Relaxed structures: amorphous Si61K30Na9 oxide

A learned potential made each cell by melting and quenching, and DFT then relaxed it at 0 K.

A cell of the glass, with its volume free (K12Na4O58Si25), relaxed in r2SCAN+rVV10:
99
Lattice="11.6285 0 0 0 11.6285 0 0 0 11.6285" pbc="T T T"
Si 9.663 4.078 0.081
O 5.074 8.854 0.097
O 10.054 0.186 0.164
Si 4.859 7.216 0.253
Si 11.494 6.254 0.72
Na 4.44 2.547 0.785
O 9.576 2.546 0.781
O 1.407 5.706 0.778
Si 4.498 10.186 0.818
K 7.406 0.682 0.909
O 10.515 5.037 1.156
O 0.902 11.431 1.237
O 11.421 7.615 1.542
O 3.001 9.73 1.479
K 7.068 5.448 1.819
O 4.69 6.78 1.789
O 5.446 10.826 1.896
Na 2.485 7.527 2.112
O 2.82 2.276 2.221
Si 1.813 10.536 2.215
O 9.775 9.59 2.582
O 6.222 2.899 2.706
K 0.292 3.101 2.663
Si 11.019 8.662 2.731
O 0.847 9.466 2.965
K 3.516 4.896 3.179
O 2.459 11.437 3.405
Si 3.008 1.376 3.482
Na 8.523 2.799 3.486
O 8.646 4.971 4.009
O 10.888 7.683 4.022
Na 9.884 11.329 3.979
O 4.533 1.239 4.071
Si 5.679 2.434 4.111
O 1.805 6.71 4.134
K 4.974 10.264 4.302
O 10.458 1.765 4.567
O 2.084 2.01 4.676
Si 0.363 6.688 4.739
K 8.337 8.244 4.696
O 11.252 5.215 4.757
O 6.919 1.76 5.026
O 4.995 3.617 5.05
Si 9.663 4.999 5.195
K 1.076 9.981 5.622
O 9.916 10.125 5.814
Si 10.599 2.332 6.043
O 9.659 3.675 6.185
Si 1.939 2.217 6.255
O 9.369 6.234 6.286
O 0.197 7.327 6.288
O 0.475 2.813 6.522
O 6.451 11.254 6.515
Si 6.598 1.24 6.552
Si 4.665 3.487 6.686
O 3.024 3.259 6.839
O 2.049 0.754 7.009
O 5.245 1.97 7.024
O 4.064 10.679 7.147
Si 10.476 7.04 7.156
O 10.234 1.313 7.275
Si 9.935 9.932 7.368
O 7.729 1.617 7.642
O 5.213 4.631 7.593
O 6.022 8.828 7.575
Si 5.632 10.338 7.643
O 9.699 8.334 7.774
O 11.42 10.22 8.016
Si 2.993 11.531 8.023
Si 9.036 0.883 8.27
O 8.926 10.877 8.267
O 10.976 6.078 8.373
K 4.423 6.933 8.486
K 8.718 4.328 8.598
O 2.168 10.383 8.81
O 3.636 0.914 9.1
O 0.918 8.091 9.116
O 5.775 11.042 9.129
Si 0.768 9.701 9.188
K 1.717 2.948 9.47
Si 0.369 6.617 9.513
O 9.209 1.482 9.75
O 1.622 5.629 9.767
K 7.356 8.57 9.972
Si 4.886 0.437 10.1
K 5.87 4.119 10.12
O 10.65 3.444 10.529
O 0.232 1.23 10.722
O 5.702 1.606 10.748
O 0.275 10.111 10.67
O 11.092 6.682 10.84
O 5.953 6.559 10.942
Si 10.261 1.785 11.004
O 3.367 4.226 11.237
O 8.316 4.693 11.225
Si 2.547 5.556 11.176
O 3.328 6.981 11.176
O 4.088 11.186 11.221
Si 11.608 11.449 11.538

A cell of the glass, with its volume free (K13Na3O58Si25), relaxed in r2SCAN+rVV10:
99
Lattice="11.5908 0 0 0 11.5908 0 0 0 11.5908" pbc="T T T"
O 9.303 1.88 0.343
Si 10.201 0.523 0.367
O 9.348 10.75 0.564
Na 5.253 10.783 0.967
Na 7.378 5.986 1.088
O 7.401 9.118 1.072
O 3.209 9.707 1.094
O 11.292 0.483 1.552
K 6.657 2.687 1.649
K 10.895 8.711 1.569
O 5.255 5.087 1.745
K 3.31 1.168 1.873
O 2.567 4.793 1.858
O 1.067 2.64 1.963
O 11.485 5.094 1.988
O 9.24 6.59 2.23
K 4.412 7.803 2.247
Si 1.169 4.188 2.412
Si 4.05 4.605 2.692
Si 7.431 9.27 2.711
Si 0.318 1.391 2.775
Si 10.069 5.386 2.804
O 9.226 3.981 2.97
O 8.582 1.177 3.117
O 6.68 10.79 3.052
O 4.102 3.149 3.336
O 8.882 9.943 3.271
O 6.831 8.071 3.509
O 1.392 0.641 3.663
O 10.758 2.05 3.674
Si 8.105 11.368 3.699
O 3.915 5.786 3.844
Si 9.184 2.604 3.92
O 1.159 4.199 4.08
K 6.793 5.509 4.191
O 10.62 5.782 4.339
O 7.489 2.903 4.468
O 1.504 6.714 4.66
Na 2.456 2.406 4.804
Si 0.511 5.455 4.91
Si 3.142 6.714 4.939
O 3.67 8.19 4.879
K 2.172 10.263 5.258
O 8.169 11.414 5.327
K 9.427 8.126 5.361
O 9.54 2.846 5.59
Si 7.973 3.157 6.031
K 11.2 0.792 6.126
K 5.864 8.495 6.054
O 3.392 5.827 6.301
O 11.281 9.712 6.262
O 0.422 5.14 6.482
Si 7.504 0.258 6.735
O 7.466 4.496 6.668
O 5.929 11.386 6.7
O 2.308 1.789 6.909
K 4.788 3.172 6.925
O 7.515 1.854 6.983
O 8.029 8.41 7.643
Si 0.083 9.003 7.604
O 11.232 7.406 7.673
O 3.812 10.256 7.736
O 1.705 8.901 7.79
Si 0.408 5.987 7.866
Si 3.478 6.067 7.918
O 8.22 11.098 7.987
O 4.01 7.627 8.063
Si 5.191 10.991 8.112
Si 1.766 1.726 8.381
Si 3.155 8.935 8.449
O 1.904 6.093 8.471
O 0.483 2.725 8.634
O 4.384 5.024 8.64
Si 7.749 9.602 8.624
O 1.201 0.21 8.74
K 8.275 5.905 8.687
O 6.115 9.884 8.831
O 4.97 0.78 8.924
O 11.056 5.149 8.88
O 11.135 9.776 8.963
Si 11.042 3.628 9.439
O 9.48 3.103 9.482
O 2.832 2.132 9.56
K 7.196 1.891 9.814
Si 0.278 10.967 9.778
O 3.181 9.059 10.057
Si 4.065 1.291 10.23
O 8.294 9.405 10.155
O 10.848 0.422 10.469
O 3.464 11.532 10.909
K 3.689 4.526 11.001
O 1.12 10.305 11.014
O 11.108 3.7 11.092
Si 9.471 3.339 11.19
Si 2.734 10.101 11.241
O 4.857 2.146 11.28
O 6.901 11.414 11.334
Si 7.92 10.241 11.512
O 8.308 4.309 11.571

A cell of the glass, with its volume free (K12Na4O58Si25), relaxed in r2SCAN+rVV10:
99
Lattice="11.7977 0 0 0 11.7977 0 0 0 11.7977" pbc="T T T"
Si 8.821 1.982 0.317
Si 1.075 2.561 0.347
O 0.323 11.263 0.322
O 9.713 0.646 0.611
O 6.951 4.67 0.584
O 4.236 4.763 0.785
O 1.917 3.585 1.247
Si 11.149 0.325 1.346
O 3.1 8.265 1.337
O 0.035 1.853 1.367
O 8.129 2.556 1.662
K 4.034 10.615 1.831
Si 3.062 4.53 1.873
Si 7.661 4.136 1.996
K 11.295 5.57 2.334
O 2.337 5.871 2.351
O 8.822 4.935 2.646
Si 2.913 7.457 2.686
O 11.05 11.474 2.765
O 6.317 4.013 2.927
O 3.661 3.619 3.084
O 4.39 6.986 3.34
K 1.524 1.428 3.535
K 11.408 9.055 3.676
Si 5.101 3.526 3.824
O 1.957 8.079 3.798
O 4.682 9.516 4.069
K 9.131 0.774 4.225
O 5.406 2.002 4.28
Si 5.039 8.023 4.42
O 6.663 7.772 4.542
O 11.429 6.304 4.893
O 11.293 2.205 4.981
K 9.501 4.243 5.035
O 4.94 4.489 5.145
O 2.97 0.117 5.257
K 2.217 5.84 5.4
O 9.098 7.408 5.369
Na 2.554 9.668 5.351
Na 5.083 10.855 5.683
Si 5.985 1.695 5.819
Si 7.55 7.213 5.754
O 6.863 0.4 5.906
O 4.46 7.529 5.9
O 7.243 5.617 5.98
Si 10.584 7.058 5.974
O 1.975 2.454 6.131
O 6.867 3.061 6.172
Si 0.311 2.431 6.304
Si 6.111 4.505 6.266
Si 3.059 1.204 6.396
O 11.217 8.491 6.466
O 4.574 1.745 6.683
O 11.7 3.863 6.966
O 7.271 7.981 7.163
O 10.298 6.121 7.316
O 0.026 1.258 7.447
Si 4.135 8.151 7.389
O 0.753 10.474 7.419
O 4.316 9.718 7.452
O 2.574 7.647 7.596
O 5.436 4.646 7.731
O 2.556 0.605 7.87
Si 11.397 9.353 7.864
Si 11.313 5.043 7.987
Si 1.018 0.129 8.082
K 7.361 10.653 8.143
O 0.915 5.787 8.334
O 5.081 7.351 8.471
O 10.102 9.996 8.48
Si 6.71 7.541 8.655
Si 1.587 7.229 8.842
O 7.324 6.006 8.943
O 0.353 8.321 8.932
Si 6.337 4.737 9.091
O 10.545 4.388 9.24
Na 4.122 11.188 9.18
K 9.874 0.696 9.379
O 5.815 0.802 9.386
O 7.001 3.297 9.398
O 0.692 0.117 9.665
K 2.778 4.335 9.684
O 7.093 8.536 9.797
Si 6.424 1.955 10.231
O 2.344 6.997 10.194
K 9.576 7.58 10.198
O 5.323 5.05 10.339
O 0.404 3.394 10.942
Si 10.759 4.253 10.864
O 7.745 1.422 11.046
O 2.707 10.663 10.98
Si 1.525 11.688 11.066
K 4.715 7.642 11.221
O 5.436 2.665 11.391
O 9.69 3.107 11.352
O 2.031 1.404 11.533
Na 1.697 8.662 11.518
O 10.762 5.624 11.603
Si 5.525 4.246 11.756

A cell of the glass, with its volume free (K12Na4O58Si25), relaxed in r2SCAN+rVV10:
99
Lattice="11.7369 0 0 0 11.7369 0 0 0 11.7369" pbc="T T T"
O 5.277 2.876 0.025
K 8.088 2.599 0.245
O 0.106 4.584 0.166
Si 1.689 4.567 0.224
O 1.55 7.93 0.224
Si 10.315 5.091 0.503
Si 9.953 11.205 0.474
O 2.219 3.133 0.786
O 8.057 8 0.906
O 10.538 6.558 1.145
Si 9.169 9.065 1.2
O 11.424 11.358 1.208
O 2.349 5.643 1.257
Si 1.926 7.167 1.61
O 8.792 10.663 1.588
O 11.61 2.346 1.844
O 9.761 4.167 1.752
O 1.976 0.821 1.868
Si 1.462 2.352 1.981
K 5.908 8.613 2.05
O 1.841 10.035 2.119
Si 0.901 11.349 2.222
K 4.686 4.115 2.308
O 3.228 7.907 2.286
O 10.255 8.717 2.405
Si 10.819 7.193 2.629
Si 10.293 2.909 2.659
O 0.734 7.235 2.667
O 9.169 1.883 2.934
Si 2.795 9.234 3.132
K 7.074 0.619 3.213
O 1.847 3.073 3.412
Na 8.08 5.835 3.649
O 4.108 10.096 3.605
O 0.476 11.516 3.771
O 10.197 6.54 3.91
O 11.025 3.472 4.066
O 6.282 7.016 4.156
O 5.89 2.908 4.313
O 2.04 8.81 4.503
Si 0.762 3.147 4.659
K 10.264 9.698 4.975
O 2.856 0.112 5.086
Si 4.114 10.804 5.124
Si 1.171 0.118 5.235
O 3.888 7.106 5.334
O 8.219 11.254 5.305
O 0.85 1.727 5.424
O 5.582 11.366 5.394
Si 6.479 3.758 5.527
O 7.98 4.298 5.476
Na 10.035 5.075 5.538
Si 5.483 6.652 5.458
K 9.388 1.806 5.739
O 1.205 4.258 5.751
O 5.403 5.046 5.803
Si 2.939 8.31 5.771
K 3.639 2.668 5.891
O 3.782 9.636 6.216
Si 7.001 11.115 6.281
O 0.604 10.963 6.372
O 5.953 7.285 6.917
O 6.229 2.973 7.006
O 1.965 7.882 6.967
O 6.949 9.694 7.058
O 10.834 3.642 7.25
Si 0.542 4.225 7.296
O 7.03 0.513 7.479
O 4.416 1.064 7.778
O 0.514 5.822 7.769
Si 5.882 1.627 7.91
Si 6.5 8.422 7.967
Na 5.557 5.374 8.142
Si 1.793 6.758 8.086
O 1.73 3.532 8.23
K 2.445 11.215 8.166
O 3.092 5.768 8.256
K 8.66 3.872 8.707
O 5.172 8.967 8.821
O 7.609 7.891 8.963
Si 2.845 4.353 9.091
O 4.211 3.583 9.299
O 6.302 2.063 9.457
O 1.504 7.559 9.464
K 10.207 7.569 9.92
K 7.657 10.817 9.925
O 6.474 4.661 10.064
Si 5.592 3.357 10.28
Si 4.611 9.138 10.331
O 2.961 9.686 10.258
O 2.255 4.842 10.501
Si 2.438 8.166 10.642
O 3.988 7.621 10.8
Na 7.464 6.519 10.886
O 9.386 5.103 10.975
O 9.487 0.593 11.242
O 5.441 10.002 11.335
K 4.028 0.585 11.508
O 10.025 9.622 11.587

A cell of the glass, with its volume free (K12Na4O58Si25), relaxed in r2SCAN+rVV10:
99
Lattice="11.684 0 0 0 11.684 0 0 0 11.684" pbc="T T T"
Si 0.554 1.62 0.29
O 10.714 2.135 0.252
O 8.975 11.506 0.41
O 1.389 3.067 0.467
O 1.136 8.413 0.564
O 5.56 11.061 0.783
K 10.926 5.101 0.895
Si 2.695 8.161 0.969
O 10.335 7.544 1.061
O 3.411 9.623 1.069
O 6.618 1.775 1.281
Si 11.454 8.537 1.498
O 10.93 10.104 1.484
Si 9.405 10.649 1.707
Si 5.893 0.48 1.908
O 0.905 1.211 1.876
Si 1.368 2.81 2.114
O 8.292 9.51 2.176
Na 8.466 7.26 2.313
O 2.708 7.442 2.422
O 4.465 0.95 2.528
K 8.947 2.457 2.603
O 2.867 3.034 2.639
O 0.222 3.591 2.881
O 9 5.184 2.877
O 0.357 8.364 3.076
O 9.248 11.406 3.155
O 6.708 11.572 3.15
O 0.865 5.769 3.448
Si 3.847 2.063 3.481
Si 1.486 7.245 3.474
Si 7.747 10.349 3.575
O 6.529 9.12 3.956
K 0.198 11.343 4.057
O 4.874 3.066 4.239
K 3.861 10.099 4.234
Si 0.441 4.433 4.443
Si 9.167 5.065 4.435
O 2.984 1.236 4.597
O 10.57 4.374 4.904
O 2.126 7.505 4.947
O 1.166 3.015 4.978
O 8.013 4.083 5.101
O 3.655 5.337 5.104
O 9.117 6.515 5.243
O 8.085 10.274 5.246
Si 4.427 3.973 5.523
Si 6.745 9.268 5.592
Si 2.224 2.123 5.765
Si 2.421 6.151 5.843
O 1.084 5.261 5.861
K 11.228 8.597 6.138
O 2.022 10.463 6.074
O 7.178 7.857 6.341
O 3.404 3.057 6.426
O 5.696 4.348 6.41
O 5.539 9.833 6.446
Si 7.339 4.035 6.589
Si 8.451 6.862 6.706
O 1.473 1.26 6.854
K 9.018 0.502 7.236
O 11.338 11.05 7.207
Si 1.215 11.306 7.16
O 7.727 5.493 7.284
O 2.984 6.583 7.282
Na 5.343 6.475 7.416
O 7.565 2.775 7.478
Na 3.522 9.605 7.525
O 9.378 7.459 7.824
O 0.736 7.805 8.178
K 5.294 1.849 8.519
K 0.896 3.471 8.471
Si 2.017 7.01 8.644
O 1.967 11.159 8.671
Na 10.949 6.174 8.946
K 7.136 8.832 8.95
O 3.131 8.102 9.274
O 2.822 1.955 9.477
O 1.743 5.709 9.504
K 11.221 9.709 9.545
O 8.698 10.54 9.576
O 5.443 6.778 9.684
Si 2.379 0.512 9.88
O 9.548 1.307 9.871
K 7.483 5.087 9.924
O 10.319 3.99 9.981
Si 4.35 7.733 10.293
Si 8.577 0.104 10.496
O 7.11 0.862 10.555
Si 9.758 2.702 10.692
O 5.004 9.213 10.686
O 5.799 3.203 10.765
O 3.525 11.41 10.768
O 1.009 0.573 10.864
K 3.471 4.268 10.882
Si 6.869 2.262 11.398
O 8.35 3.01 11.501
Si 4.365 10.365 11.643
O 3.576 7.226 11.669

A cell of the glass, with its volume free (K13Na3O58Si25), relaxed in r2SCAN+rVV10:
99
Lattice="11.7004 0 0 0 11.7004 0 0 0 11.7004" pbc="T T T"
O 1.496 7.5 0.068
Si 7.844 8.737 0.116
K 1.375 4.849 0.164
O 10.838 6.289 0.333
Si 11.664 7.761 0.327
Si 6.621 6.057 0.431
K 6.071 0.654 0.501
O 8.141 2.108 0.64
O 3.64 3.797 0.648
O 7.573 4.776 0.687
O 6.491 9.5 0.68
K 10.268 0.844 0.77
K 2.804 9.486 1.228
O 8.865 8.735 1.329
Na 3.105 1.776 1.519
O 10.256 3.98 1.719
Si 10.459 5.53 1.77
O 11.306 8.491 1.783
O 6.147 6.54 1.861
Si 6.333 9.933 2.26
O 9.363 6.582 2.443
O 4.892 10.636 2.408
Si 9.858 8.236 2.626
O 7.463 11.049 2.599
O 0.174 5.763 2.677
O 4.974 1.581 2.836
K 8.327 2.619 3.192
O 4.151 7.287 3.164
K 4.587 4.092 3.301
Si 5.794 7.179 3.301
O 6.435 8.682 3.277
Si 4.388 0.212 3.406
O 2.795 0.128 3.511
O 9.737 0.386 3.612
O 9.27 9.449 3.624
Si 8.655 10.952 3.741
O 1.671 7.608 3.896
Si 0.283 6.756 3.956
K 0.446 10.357 4.021
K 11.681 3.21 4.123
O 10.724 7.728 4.096
Na 8.451 5.819 4.385
Si 3.156 7.241 4.44
O 6.276 6.284 4.498
O 5.129 11.564 4.875
O 3.184 5.752 5.066
O 9.505 4.016 5.18
O 7.787 10.953 5.187
O 0.316 5.797 5.261
O 3.599 8.378 5.457
O 2.208 3.346 5.635
Si 6.27 10.911 5.793
K 8.797 8.451 6.149
K 2.8 0.877 6.201
Si 2.754 4.682 6.247
O 5.911 9.386 6.207
O 11.532 10.066 6.45
Si 9.378 4.547 6.67
Na 6.181 6.002 6.769
Si 4.511 8.703 6.771
Si 0.275 5.916 6.877
O 8.482 5.861 6.867
O 4.176 4.481 7.069
O 6.319 0.031 7.196
O 1.776 5.474 7.344
O 11.621 7.424 7.329
O 10.862 4.878 7.42
O 3.586 9.933 7.39
O 8.832 3.268 7.615
Si 11.602 9.049 7.639
K 9.846 0.381 7.666
O 4.786 7.498 7.722
O 4.782 2.055 7.955
Si 4.8 3.654 8.284
O 6.378 4.087 8.342
Si 5.858 0.916 8.442
O 10.202 9.193 8.526
O 1.244 9.257 8.586
Si 7.706 3.207 8.745
Si 2.602 10.094 8.656
O 7.223 1.656 8.933
O 2.559 0.025 8.961
K 9.427 6.417 9.511
O 5.172 0.11 9.655
O 4.037 3.992 9.679
K 3.348 7.03 9.79
O 8.319 3.744 10.14
O 3.436 9.803 10.062
Si 10.051 9.757 10.09
O 10.413 11.272 10.214
Si 3.65 11.477 10.232
O 8.465 9.428 10.494
O 10.924 8.626 10.875
O 5.995 3.09 11.177
Si 4.688 4.07 11.209
O 5.322 5.607 11.253
O 7.405 7.229 11.335
Si 7.6 3.349 11.586
O 3.384 0.327 11.655
